Relaxed surfaces of Pt2Ga2Al (P3m1)

Miller indices refer to the conventional cell with roughly a = 4.2 Å, c = 5.2 Å. A slab's termination, or an adsorbate's site, needn't be the most stable one. Unless it was free, the lattice is the bulk crystal's, which may come from another functional.

A (01-11) slab (3 Al, 6 Ga and 6 Pt atoms), relaxed in RPBE with the first 8 atoms held:
15
Lattice="4.2904 0 0 -2.1452 6.506 0 0 0 22.2246" pbc="T T F"
Al 2.145 3.762 6.265
Ga 0 0.133 6.522
Pt 0 5.12 6.461
Pt 2.145 1.463 7.298
Ga 0 2.914 7.777
Al 0 5.67 8.91
Pt 0 0.667 9.373
Ga 2.145 2.103 9.883
Pt 0 3.582 10.329
Ga 2.145 5.05 10.736
Al 0 1.318 11.928
Pt 2.145 2.766 12.402
Ga 0 4.1 13.18
Pt 2.145 5.629 13.244
Ga 2.145 0.495 13.525

A (01-11) slab with O added as an adsorbate (6 Al, 12 Ga, 1 O and 12 Pt atoms), relaxed in RPBE with the first 16 atoms held:
31
Lattice="2.1452 6.506 0 -8.5808 0 0 0 0 22.2246" pbc="T T F"
Ga -6.436 0.541 6.152
Ga -2.145 0.541 6.152
Pt -6.436 5.671 6.427
Pt -2.145 5.671 6.427
Ga -4.29 4.133 6.524
Ga 0 4.133 6.524
Pt -6.436 2.796 7.311
Pt -2.145 2.796 7.311
Al -4.29 1.346 7.778
Al 0 1.346 7.778
Ga -6.436 5.101 8.91
Ga -2.145 5.101 8.91
Pt -4.29 3.584 9.363
Pt 0 3.584 9.363
Ga -6.436 2.103 9.842
Ga -2.145 2.103 9.842
Pt -0.019 0.666 10.31
Pt -4.269 0.685 10.392
Al -0.014 5.758 10.695
Al -4.36 5.58 10.843
Ga 0.119 3.009 11.766
Pt -6.456 1.277 12.333
Ga -4.251 2.711 12.338
Pt -2.005 1.533 12.51
Pt -0.08 5.198 13.121
Ga -2.418 6.096 13.115
Ga -0.062 0.122 13.266
Pt -4.725 4.936 13.311
Al -6.734 3.361 13.894
Al -0.91 3.029 14.177
O 0.59 2.929 15.101

A (01-11) slab with O added as an adsorbate (6 Al, 12 Ga, 1 O and 12 Pt atoms), relaxed in RPBE with the first 16 atoms held:
31
Lattice="2.1452 6.506 0 -8.5808 0 0 0 0 22.2246" pbc="T T F"
Ga -6.436 0.541 6.152
Ga -2.145 0.541 6.152
Pt -6.436 5.671 6.427
Pt -2.145 5.671 6.427
Ga -4.29 4.133 6.524
Ga 0 4.133 6.524
Pt -6.436 2.796 7.311
Pt -2.145 2.796 7.311
Al -4.29 1.346 7.778
Al 0 1.346 7.778
Ga -6.436 5.101 8.91
Ga -2.145 5.101 8.91
Pt -4.29 3.584 9.363
Pt 0 3.584 9.363
Ga -6.436 2.103 9.842
Ga -2.145 2.103 9.842
Pt -4.305 0.712 10.317
Pt 0.015 0.672 10.341
Al -4.267 5.738 10.7
Al -0.03 5.737 10.715
Ga -4.316 2.96 11.913
Ga 0.008 2.991 11.895
Pt -2.096 1.456 12.437
Pt -6.493 1.541 12.552
Pt -4.143 5.184 13.104
Pt -0.163 5.177 13.124
Ga -4.296 0.297 13.267
Al -2.15 3.752 13.382
Ga -0.007 0.303 13.489
Al -6.445 3.832 13.555
O -6.446 5.236 14.64

A (01-11) slab with CO added as an adsorbate (6 Al, 1 C, 12 Ga, 1 O and 12 Pt atoms), relaxed in RPBE with the first 16 atoms held:
32
Lattice="2.1452 6.506 0 -8.5808 0 0 0 0 22.2246" pbc="T T F"
Ga -6.436 0.541 6.152
Ga -2.145 0.541 6.152
Pt -6.436 5.671 6.427
Pt -2.145 5.671 6.427
Ga -4.29 4.133 6.524
Ga 0 4.133 6.524
Pt -6.436 2.796 7.311
Pt -2.145 2.796 7.311
Al -4.29 1.346 7.778
Al 0 1.346 7.778
Ga -6.436 5.101 8.91
Ga -2.145 5.101 8.91
Pt -4.29 3.584 9.363
Pt 0 3.584 9.363
Ga -6.436 2.103 9.842
Ga -2.145 2.103 9.842
Pt -4.294 0.669 10.316
Pt -0.002 0.662 10.328
Al -4.293 5.737 10.7
Al -0.005 5.681 10.881
Ga -4.308 2.955 11.901
Ga -0.004 3.015 11.938
Pt -6.46 1.538 12.447
Pt -2.146 1.489 12.389
Ga -4.301 0.177 13.114
Ga -0.008 0.17 13.118
Pt -4.293 5.187 13.171
Al -6.4 3.804 13.434
Al -2.202 3.772 13.419
Pt -0.019 5.107 13.619
C -0.03 5.215 15.548
O -0.032 5.258 16.705

A (01-11) slab with CO added as an adsorbate (6 Al, 1 C, 12 Ga, 1 O and 12 Pt atoms), relaxed in RPBE with the first 16 atoms held:
32
Lattice="2.1452 6.506 0 -8.5808 0 0 0 0 22.2246" pbc="T T F"
Al -6.436 3.762 6.265
Al -2.145 3.762 6.265
Ga -4.29 0.133 6.522
Ga 0 0.133 6.522
Pt -4.29 5.12 6.461
Pt 0 5.12 6.461
Pt -6.436 1.463 7.298
Pt -2.145 1.463 7.298
Ga -4.29 2.914 7.777
Ga 0 2.914 7.777
Al -4.29 5.67 8.91
Al 0 5.67 8.91
Pt -4.29 0.667 9.373
Pt 0 0.667 9.373
Ga -6.436 2.103 9.883
Ga -2.145 2.103 9.883
Pt -4.281 3.592 10.331
Pt -0.004 3.587 10.32
Ga -6.432 5.023 10.683
Ga -2.139 5.116 10.903
Al -4.286 1.277 11.943
Al 0.011 1.303 11.891
Pt -6.419 2.728 12.429
Pt -2.144 2.766 12.379
Ga -4.291 4.084 13.124
Ga 0.013 4.078 13.119
Pt -6.44 5.592 13.2
Ga -6.483 0.483 13.5
Ga -2.081 0.523 13.503
Pt -2.13 5.643 13.608
C -2.113 5.493 15.541
O -2.107 5.463 16.698

A (01-11) slab with CO added as an adsorbate (6 Al, 1 C, 12 Ga, 1 O and 12 Pt atoms), relaxed in RPBE with the first 16 atoms held:
32
Lattice="2.1452 6.506 0 -8.5808 0 0 0 0 22.2246" pbc="T T F"
Ga -6.436 0.541 6.152
Ga -2.145 0.541 6.152
Pt -6.436 5.671 6.427
Pt -2.145 5.671 6.427
Ga -4.29 4.133 6.524
Ga 0 4.133 6.524
Pt -6.436 2.796 7.311
Pt -2.145 2.796 7.311
Al -4.29 1.346 7.778
Al 0 1.346 7.778
Ga -6.436 5.101 8.91
Ga -2.145 5.101 8.91
Pt -4.29 3.584 9.363
Pt 0 3.584 9.363
Ga -6.436 2.103 9.842
Ga -2.145 2.103 9.842
Pt -4.294 0.675 10.314
Pt -0.004 0.672 10.328
Al -4.291 5.718 10.734
Al -0.006 5.721 10.73
Ga 0.015 2.937 11.948
Ga -4.322 2.934 11.954
Pt -6.446 1.467 12.408
Pt -2.156 1.5 12.421
Ga -0.013 0.147 13.157
Ga -4.294 0.169 13.169
Pt -4.289 5.162 13.209
Pt -0.015 5.167 13.202
Al -2.153 3.808 13.398
Al -6.442 3.78 13.508
C -6.44 3.19 15.478
O -6.442 2.883 16.586

A (01-11) slab (6 Al, 12 Ga and 12 Pt atoms), relaxed in RPBE with the first 16 atoms held:
30
Lattice="2.1452 6.506 0 -8.5808 0 0 0 0 22.2246" pbc="T T F"
Ga -6.436 0.541 6.152
Ga -2.145 0.541 6.152
Pt -6.436 5.671 6.427
Pt -2.145 5.671 6.427
Ga -4.29 4.133 6.524
Ga 0 4.133 6.524
Pt -6.436 2.796 7.311
Pt -2.145 2.796 7.311
Al -4.29 1.346 7.778
Al 0 1.346 7.778
Ga -6.436 5.101 8.91
Ga -2.145 5.101 8.91
Pt -4.29 3.584 9.363
Pt 0 3.584 9.363
Ga -6.436 2.103 9.842
Ga -2.145 2.103 9.842
Pt -4.293 0.67 10.325
Pt -0.006 0.669 10.328
Al -4.293 5.716 10.746
Al -0.004 5.716 10.747
Ga -0.01 2.95 11.935
Ga -4.302 2.95 11.934
Pt -6.449 1.507 12.424
Pt -2.156 1.505 12.426
Ga -4.3 0.196 13.196
Ga -0.009 0.187 13.192
Pt -4.297 5.175 13.222
Pt -0.011 5.174 13.22
Al -6.445 3.816 13.434
Al -2.155 3.815 13.429
